Relaxed surfaces of Ca5Pt2Sb (I4/mcm)

Miller indices refer to the conventional cell with roughly a = 7.9 Å, c = 14.4 Å. A slab's termination, or an adsorbate's site, needn't be the most stable one. Unless it was free, the lattice is the bulk crystal's, which may come from another functional.

A (001) slab with Ca10Pt4 beyond the crystal's formula (Ca20Pt8Sb2), relaxed in r2SCAN:
30
Lattice="7.7845 0 0 0 7.7845 0 0 0 26.156" pbc="T T F"
Ca 2.56 1.332 7.594
Ca 6.452 2.56 7.594
Ca 1.332 5.225 7.594
Ca 5.225 6.452 7.594
Pt 4.887 0.995 9.399
Pt 0.995 2.897 9.399
Pt 6.789 4.887 9.399
Pt 2.897 6.789 9.399
Ca 0 0 9.609
Ca 3.892 3.892 9.609
Ca 2.601 1.292 11.395
Ca 6.493 2.601 11.395
Ca 1.292 5.184 11.395
Ca 5.184 6.493 11.395
Sb 0 0 13.078
Sb 3.892 3.892 13.078
Ca 5.184 1.292 14.761
Ca 1.292 2.601 14.761
Ca 6.493 5.184 14.761
Ca 2.601 6.493 14.761
Ca 0 0 16.547
Ca 3.892 3.892 16.547
Pt 2.897 0.995 16.757
Pt 6.789 2.897 16.757
Pt 0.995 4.887 16.757
Pt 4.887 6.789 16.757
Ca 5.225 1.332 18.562
Ca 1.332 2.56 18.562
Ca 6.452 5.225 18.562
Ca 2.56 6.452 18.562

A (001) slab with Ca20Pt10 beyond the crystal's formula (Ca40Pt18Sb4), relaxed in r2SCAN:
62
Lattice="7.7845 0 0 0 15.5691 0 0 0 29.5189" pbc="T T F"
Pt 0 15.566 8.393
Ca 2.435 1.263 9.212
Ca 6.496 2.428 9.206
Ca 1.291 13.136 9.204
Ca 5.349 14.301 9.211
Ca 1.304 5.229 9.26
Ca 5.231 6.453 9.253
Ca 2.554 9.119 9.251
Ca 6.479 10.342 9.258
Pt 4.826 0.994 11.125
Pt 0.997 2.945 11.125
Pt 6.785 4.863 11.056
Pt 2.904 6.788 11.051
Pt 4.881 8.785 11.053
Pt 1.001 10.706 11.056
Pt 6.786 12.622 11.126
Pt 2.958 14.569 11.127
Ca 3.898 3.854 11.214
Ca 3.887 11.713 11.214
Ca -0.001 15.565 11.208
Ca 0 7.787 11.277
Ca 5.184 6.471 13.032
Ca 2.598 9.104 13.039
Ca 2.576 1.308 13.076
Ca 6.465 2.57 13.059
Ca 1.312 5.189 13.053
Ca 6.474 10.385 13.059
Ca 1.317 12.993 13.066
Ca 5.211 14.254 13.083
Sb 0.009 7.792 14.742
Sb 3.9 3.899 14.756
Sb 3.883 11.67 14.777
Sb 7.777 15.562 14.763
Ca 1.317 2.584 16.443
Ca 6.466 5.208 16.435
Ca 5.211 1.323 16.46
Ca 2.575 6.468 16.453
Ca 5.203 9.076 16.46
Ca 1.294 10.358 16.48
Ca 6.493 12.991 16.487
Ca 2.58 14.272 16.466
Ca 3.892 11.674 18.242
Ca 7.779 0.038 18.305
Ca 3.893 3.896 18.311
Ca 0.006 7.748 18.305
Pt 2.895 0.947 18.394
Pt 6.851 2.898 18.394
Pt 0.934 4.893 18.392
Pt 4.891 6.84 18.393
Pt 2.891 8.756 18.463
Pt 6.796 10.676 18.466
Pt 0.989 12.674 18.468
Pt 4.892 14.598 18.463
Ca 5.181 1.464 20.313
Ca 1.457 2.629 20.306
Ca 6.328 5.16 20.308
Ca 2.602 6.325 20.315
Ca 5.198 9.119 20.26
Ca 1.338 10.343 20.268
Ca 6.446 13.008 20.266
Ca 2.589 14.232 20.259
Pt 3.892 3.895 21.126

A (001) slab with Ca18Pt8 beyond the crystal's formula (Ca38Pt16Sb4), relaxed in r2SCAN:
58
Lattice="7.7845 0 0 0 15.5691 0 0 0 26.156" pbc="T T F"
Ca 1.31 13.059 7.539
Ca 2.561 1.356 7.582
Ca 6.459 2.535 7.569
Ca 5.221 14.247 7.564
Ca 1.266 5.341 7.709
Ca 5.427 6.57 7.705
Ca 2.344 8.984 7.693
Ca 6.52 10.227 7.672
Pt 4.887 0.979 9.396
Pt 1.013 2.886 9.4
Pt 6.747 4.721 9.413
Pt 3.068 6.704 9.412
Pt 4.712 8.869 9.375
Pt 1.025 10.861 9.377
Pt 6.771 12.692 9.363
Pt 2.893 14.6 9.372
Ca 3.882 11.665 9.548
Ca 7.781 0.004 9.599
Ca 3.895 3.912 9.615
Ca 2.365 9.025 11.243
Ca 6.524 10.185 11.234
Ca 1.23 5.393 11.268
Ca 5.411 6.577 11.262
Ca 2.591 1.312 11.38
Ca 6.488 2.577 11.396
Ca 1.318 13.004 11.369
Ca 5.195 14.234 11.36
Sb 3.902 11.612 12.942
Sb 3.885 3.939 13.065
Sb 0.007 15.522 13.091
Sb 7.774 7.849 13.215
Ca 5.189 1.315 14.76
Ca 1.301 2.581 14.776
Ca 6.482 5.227 14.796
Ca 2.574 6.457 14.787
Ca 5.153 9.276 14.922
Ca 1.527 10.436 14.913
Ca 6.266 12.884 14.894
Ca 2.662 14.068 14.888
Ca 7.782 15.549 16.541
Ca 3.896 3.888 16.557
Ca 0.01 7.796 16.608
Pt 0.824 12.757 16.744
Pt 4.93 14.741 16.743
Pt 2.879 1.006 16.756
Pt 6.79 2.913 16.76
Pt 0.999 4.861 16.784
Pt 4.906 6.769 16.793
Pt 2.867 8.601 16.779
Pt 6.964 10.592 16.781
Ca 2.627 14.121 18.447
Ca 5.157 9.235 18.484
Ca 1.549 10.477 18.463
Ca 6.249 12.891 18.451
Ca 5.218 1.357 18.587
Ca 1.331 2.536 18.574
Ca 6.456 5.214 18.592
Ca 2.582 6.402 18.617

A (001) slab with Ca20Pt6 beyond the crystal's formula (Ca40Pt14Sb4), relaxed in r2SCAN:
58
Lattice="7.7845 0 0 0 15.5691 0 0 0 26.156" pbc="T T F"
Ca 5.177 6.49 7.546
Ca 2.551 1.33 7.582
Ca 6.476 2.559 7.612
Ca 1.322 5.197 7.616
Ca 2.579 9.109 7.627
Ca 6.453 10.347 7.597
Ca 1.333 13.011 7.596
Ca 5.214 14.254 7.604
Pt 4.883 1.041 9.407
Pt 0.982 2.896 9.419
Pt 2.902 6.729 9.412
Pt 4.941 8.725 9.41
Pt 1.005 10.687 9.411
Pt 6.781 12.682 9.4
Pt 2.895 14.586 9.409
Ca 3.809 3.858 9.62
Ca 0.03 7.872 9.637
Ca 3.897 11.693 9.619
Ca 7.775 15.56 9.609
Ca 2.582 1.283 11.407
Ca 6.513 2.567 11.415
Ca 1.316 5.162 11.434
Ca 2.619 9.088 11.41
Ca 6.494 10.409 11.415
Ca 1.279 12.963 11.399
Ca 5.17 14.294 11.414
Ca 5.105 6.568 11.484
Sb 7.76 0 13.097
Sb 3.917 3.892 13.059
Sb 0.009 7.771 13.055
Sb 3.883 11.69 13.101
Ca 5.164 1.325 14.741
Ca 1.311 2.61 14.749
Ca 6.507 5.167 14.742
Ca 5.183 9.053 14.741
Ca 1.273 10.374 14.746
Ca 6.572 12.893 14.672
Ca 2.576 14.3 14.722
Ca 2.613 6.499 14.757
Ca 0.083 0.034 16.536
Ca 3.902 3.902 16.547
Ca 7.779 7.768 16.537
Ca 3.862 11.589 16.519
Pt 2.91 0.996 16.737
Pt 6.794 2.851 16.749
Pt 0.998 4.875 16.748
Pt 2.887 8.775 16.745
Pt 6.736 10.736 16.746
Pt 0.99 12.733 16.744
Pt 4.896 6.779 16.756
Ca 5.201 1.333 18.544
Ca 1.313 10.353 18.529
Ca 2.57 14.265 18.54
Ca 1.342 2.562 18.574
Ca 6.462 5.208 18.552
Ca 2.56 6.45 18.56
Ca 5.224 9.114 18.559
Ca 6.5 12.972 18.61

A (001) slab with Ca10Pt4 beyond the crystal's formula (Ca40Pt16Sb6), relaxed in r2SCAN:
62
Lattice="7.7845 0 0 0 15.5691 0 0 0 29.5189" pbc="T T F"
Sb 0.006 0.002 7.866
Ca 2.475 1.319 9.2
Ca 6.447 2.476 9.192
Ca 1.343 13.091 9.184
Ca 5.319 14.25 9.193
Ca 1.315 5.238 9.268
Ca 5.222 6.449 9.272
Ca 2.561 9.119 9.267
Ca 6.468 10.327 9.259
Pt 4.828 0.99 11.131
Pt 0.996 2.948 11.131
Pt 6.794 4.872 11.07
Pt 2.9 6.783 11.075
Pt 4.883 8.787 11.071
Pt 0.99 10.695 11.062
Pt 6.794 12.619 11.123
Pt 2.963 14.574 11.126
Ca 0.003 -0.001 11.164
Ca 3.886 11.699 11.248
Ca 3.901 3.868 11.258
Ca 0 7.784 11.286
Ca 2.575 1.298 13.077
Ca 6.474 2.564 13.066
Ca 1.299 5.192 13.072
Ca 5.182 6.48 13.054
Ca 2.593 9.095 13.057
Ca 6.485 10.382 13.066
Ca 1.314 12.997 13.061
Ca 5.221 14.263 13.08
Sb 3.893 3.897 14.764
Sb 0.003 7.79 14.762
Sb 3.889 11.671 14.757
Sb 7.783 15.564 14.755
Ca 1.317 2.595 16.442
Ca 6.455 5.199 16.438
Ca 2.593 14.269 16.447
Ca 5.202 1.328 16.453
Ca 2.579 6.465 16.458
Ca 5.192 9.079 16.453
Ca 1.299 10.367 16.462
Ca 6.495 12.981 16.465
Ca 3.893 11.678 18.232
Ca 7.775 0.024 18.261
Ca 0.007 7.762 18.271
Pt 2.896 0.944 18.388
Pt 6.849 2.903 18.388
Ca 3.889 3.893 18.355
Pt 0.93 4.887 18.393
Pt 4.883 6.842 18.396
Pt 6.794 10.675 18.448
Pt 0.992 12.678 18.444
Pt 4.883 14.59 18.449
Pt 2.902 8.766 18.457
Ca 6.455 13.013 20.247
Ca 5.23 1.416 20.327
Ca 1.418 2.573 20.319
Ca 6.358 5.211 20.326
Ca 2.549 6.37 20.335
Ca 5.209 9.134 20.26
Ca 1.331 10.343 20.252
Ca 2.577 14.223 20.251
Sb 3.887 3.89 21.653

A (001) slab with Ca18Pt8 beyond the crystal's formula (Ca38Pt16Sb4), relaxed in r2SCAN:
58
Lattice="7.7845 0 0 0 15.5691 0 0 0 26.156" pbc="T T F"
Ca 2.614 1.311 7.534
Ca 6.56 2.528 7.557
Ca 1.291 5.234 7.591
Ca 2.639 9.004 7.603
Ca 6.44 10.314 7.619
Ca 1.363 12.942 7.584
Ca 5.253 14.208 7.587
Pt 4.923 1.024 9.329
Pt 1.077 2.89 9.325
Ca 4.018 4.083 9.341
Pt 1.001 10.61 9.354
Pt 6.814 12.643 9.389
Pt 2.918 14.563 9.37
Pt 2.84 6.816 9.48
Ca 7.649 7.684 9.497
Pt 4.837 8.764 9.514
Pt 6.871 4.816 9.556
Ca 3.9 11.631 9.612
Ca 0.038 15.559 9.575
Ca 2.655 1.383 11.288
Ca 5.193 14.277 11.323
Ca 6.462 2.589 11.351
Ca 1.355 5.189 11.371
Ca 5.193 6.452 11.445
Ca 2.524 9.051 11.382
Ca 6.487 10.338 11.37
Ca 1.302 12.962 11.353
Sb 0.011 0.021 13.042
Sb 3.881 3.871 13.114
Sb 7.771 7.761 13.098
Sb 3.906 11.7 13.058
Ca 6.484 13.009 14.711
Ca 5.215 1.303 14.805
Ca 6.483 5.184 14.833
Ca 2.591 6.499 14.803
Ca 5.19 9.124 14.786
Ca 1.369 10.41 14.774
Ca 2.537 14.273 14.785
Ca 1.237 2.51 14.868
Ca 7.776 7.831 16.545
Ca 3.854 3.903 16.581
Pt 6.84 10.698 16.642
Pt 4.806 14.645 16.601
Ca 4.028 11.778 16.659
Pt 1.052 12.645 16.676
Pt 2.815 1.002 16.831
Pt 6.754 2.868 16.827
Pt 0.975 4.899 16.786
Pt 4.862 6.818 16.767
Pt 2.891 8.852 16.802
Ca 7.658 15.378 16.815
Ca 5.236 9.147 18.537
Ca 5.117 1.364 18.6
Ca 1.278 2.581 18.622
Ca 6.424 5.253 18.569
Ca 2.529 6.519 18.572
Ca 1.253 10.458 18.553
Ca 2.601 14.227 18.565
